Relaxed crystal structures

Zn3PICl2 (Pm), relaxed in r2SCAN+rVV10:
{"group": "Pm", "cell": {"a": 6.658, "b": 4.009, "c": 6.688, "beta": 94.62}, "sites": [["Zn", "1a", 0, 0, 0], ["Zn", "1a", 0.2685, 0, 0.5251], ["Zn", "1b", 0.4383, 0.5, 0.9667], ["P", "1a", 0.3016, 0, 0.8662], ["I", "1b", 0.4878, 0.5, 0.381], ["Cl", "1a", 0.9637, 0, 0.3392], ["Cl", "1b", 0.8021, 0.5, 0.9057]]}

Zn3PI3 (P31), relaxed in r2SCAN+rVV10:
{"group": "P3_1", "cell": {"a": 8.329, "c": 10.249}, "sites": [["P", "3a", 0.1578, -0.0003, 0], ["I", "3a", 0.6744, 0.0109, -0.0023], ["I", "3a", 0.1619, 0.4958, 0.0049], ["I", "3a", 0.6778, 0.5095, -0.0002], ["Zn", "3a", 0.1506, 0.0291, 0.2227], ["Zn", "3a", 0.7018, 0.0376, 0.2612], ["Zn", "3a", 0.143, 0.4603, 0.2712]]}

BaZn2P2 (Pnma), relaxed in r2SCAN+rVV10:
{"group": "Pnma", "cell": {"a": 9.688, "b": 4.1, "c": 10.515}, "sites": [["Ba", "4c", 0.2463, 0.25, 0.3274], ["Zn", "4c", 0.0474, 0.25, 0.6176], ["Zn", "4c", 0.0993, 0.25, 0.0513], ["P", "4c", 0.4794, 0.25, 0.6586], ["P", "4c", 0.3511, 0.25, 0.0412]]}

CsZn3PI4 (P3m1), relaxed in r2SCAN+rVV10:
{"group": "P3m1", "cell": {"a": 12.513, "c": 6.783}, "sites": [["Cs", "3d", 0.1256, 0.8744, 0], ["Zn", "3d", 0.4581, 0.5419, 0.4011], ["Zn", "3d", 0.5541, 0.4459, 0.8341], ["Zn", "3d", 0.7691, 0.2309, 0.4461], ["P", "3d", 0.5587, 0.4413, 0.5007], ["I", "3d", 0.219, 0.781, 0.4998], ["I", "3d", 0.4438, 0.5562, 0.0042], ["I", "3d", 0.7797, 0.2203, 0.0127], ["I", "3d", 0.8903, 0.1097, 0.4938]]}

Cs2Zn10P3I13 (Cm), relaxed in r2SCAN+rVV10:
{"group": "Cm", "cell": {"a": 21.446, "b": 12.537, "c": 6.87, "beta": 90.05}, "sites": [["Cs", "4b", 0.9372, 0.1818, 0], ["I", "2a", 0.0868, 0, -0.0107], ["Zn", "2a", 0.0979, 0, 0.3563], ["Zn", "2a", 0.4502, 0, 0.3877], ["Zn", "4b", 0.7646, 0.6919, 0.3756], ["Zn", "2a", 0.5499, 0, 0.8316], ["Zn", "4b", 0.7176, 0.8287, 0.8274], ["Zn", "2a", 0.7655, 0, 0.4366], ["Zn", "4b", 0.6124, 0.1441, 0.4238], ["P", "2a", 0.5506, 0, 0.4997], ["P", "4b", 0.7162, 0.839, 0.4969], ["I", "2a", 0.2139, 0, 0.5015], ["I", "4b", 0.883, 0.3301, 0.4954], ["I", "2a", 0.4376, 0, -0.002], ["I", "4b", 0.7724, 0.6646, -0.0046], ["I", "2a", 0.7743, 0, 0.0036], ["I", "4b", 0.6045, 0.1681, 0.0074], ["I", "2a", 0.8872, 0, 0.4831], ["I", "4b", 0.0459, 0.1731, 0.5001]]}

Rb2Zn10P3I13 (Cm), relaxed in r2SCAN+rVV10:
{"group": "Cm", "cell": {"a": 21.356, "b": 12.519, "c": 6.87, "beta": 89.45}, "sites": [["Rb", "4b", 0.9372, 0.1883, 0], ["I", "2a", 0.0765, 0, -0.028], ["Zn", "2a", 0.093, 0, 0.3376], ["Zn", "2a", 0.4483, 0, 0.3684], ["Zn", "4b", 0.763, 0.6911, 0.3492], ["Zn", "2a", 0.5491, 0, 0.8098], ["Zn", "4b", 0.7168, 0.8289, 0.8005], ["Zn", "2a", 0.7649, 0, 0.4039], ["Zn", "4b", 0.6112, 0.1439, 0.4011], ["P", "2a", 0.549, 0, 0.4781], ["P", "4b", 0.7152, 0.8393, 0.4702], ["I", "2a", 0.2106, 0, 0.4733], ["I", "4b", 0.8811, 0.3295, 0.4742], ["I", "2a", 0.4363, 0, -0.0215], ["I", "4b", 0.7727, 0.6656, -0.0311], ["I", "2a", 0.7744, 0, -0.0296], ["I", "4b", 0.6032, 0.1687, -0.015], ["I", "2a", 0.8873, 0, 0.4316], ["I", "4b", 0.0437, 0.1749, 0.4848]]}

Cs2Zn10P3Br13 (Cm), relaxed in r2SCAN+rVV10:
{"group": "Cm", "cell": {"a": 20.448, "b": 11.919, "c": 6.517, "beta": 89.84}, "sites": [["Cs", "4b", 0.9372, 0.1835, 0], ["Br", "2a", 0.085, 0, 0.0079], ["Zn", "2a", 0.0957, 0, 0.365], ["Zn", "2a", 0.4429, 0, 0.4025], ["Zn", "4b", 0.7658, 0.6812, 0.3864], ["Zn", "2a", 0.5485, 0, 0.8666], ["Zn", "4b", 0.717, 0.8258, 0.8611], ["Zn", "2a", 0.7711, 0, 0.4465], ["Zn", "4b", 0.6096, 0.1511, 0.4386], ["P", "2a", 0.5464, 0, 0.5199], ["P", "4b", 0.7174, 0.8348, 0.5153], ["Br", "2a", 0.211, 0, 0.5027], ["Br", "4b", 0.8804, 0.3333, 0.5007], ["Br", "2a", 0.4376, 0, 0.0194], ["Br", "4b", 0.7725, 0.6644, 0.013], ["Br", "2a", 0.7715, 0, 0.0204], ["Br", "4b", 0.6043, 0.1665, 0.0277], ["Br", "2a", 0.8889, 0, 0.4768], ["Br", "4b", 0.0459, 0.1685, 0.5067]]}

Cs2Zn10P3Br13 (Pc), relaxed in r2SCAN+rVV10:
{"group": "Pc", "cell": {"a": 6.517, "b": 11.834, "c": 20.585, "beta": 90.01}, "sites": [["Cs", "2a", 0, 0.2617, 0.12], ["Cs", "2a", -0.0015, 0.0715, 0.9363], ["Br", "2a", 0.0074, 0.386, 0.9543], ["Zn", "2a", 0.3648, 0.4018, 0.9492], ["Zn", "2a", 0.3872, 0.2505, 0.4546], ["Zn", "2a", 0.402, 0.9218, 0.7735], ["Zn", "2a", 0.3874, 0.5656, 0.7757], ["Zn", "2a", 0.8619, 0.254, 0.5514], ["Zn", "2a", 0.8637, 0.0755, 0.7206], ["Zn", "2a", 0.8648, 0.4156, 0.7282], ["Zn", "2a", 0.439, 0.2449, 0.7679], ["Zn", "2a", 0.4374, 0.3992, 0.6165], ["Zn", "2a", 0.4497, 0.0817, 0.6117], ["P", "2a", 0.5162, 0.2455, 0.5556], ["P", "2a", 0.5172, 0.0762, 0.7211], ["P", "2a", 0.5185, 0.4152, 0.7238], ["Br", "2a", 0.5009, 0.2583, 0.2234], ["Br", "2a", 0.5062, 0.5745, 0.8927], ["Br", "2a", 0.4988, 0.9121, 0.8888], ["Br", "2a", 0.0139, 0.2523, 0.4429], ["Br", "2a", 0.0185, 0.9113, 0.7761], ["Br", "2a", 0.014, 0.5815, 0.7811], ["Br", "2a", 0.0279, 0.2425, 0.7781], ["Br", "2a", 0.0267, 0.4142, 0.6146], ["Br", "2a", 0.0233, 0.0804, 0.6084], ["Br", "2a", 0.5056, 0.2414, 0.8901], ["Br", "2a", 0.5053, 0.4143, 0.0584], ["Br", "2a", 0.4819, 0.0945, 0.0531]]}
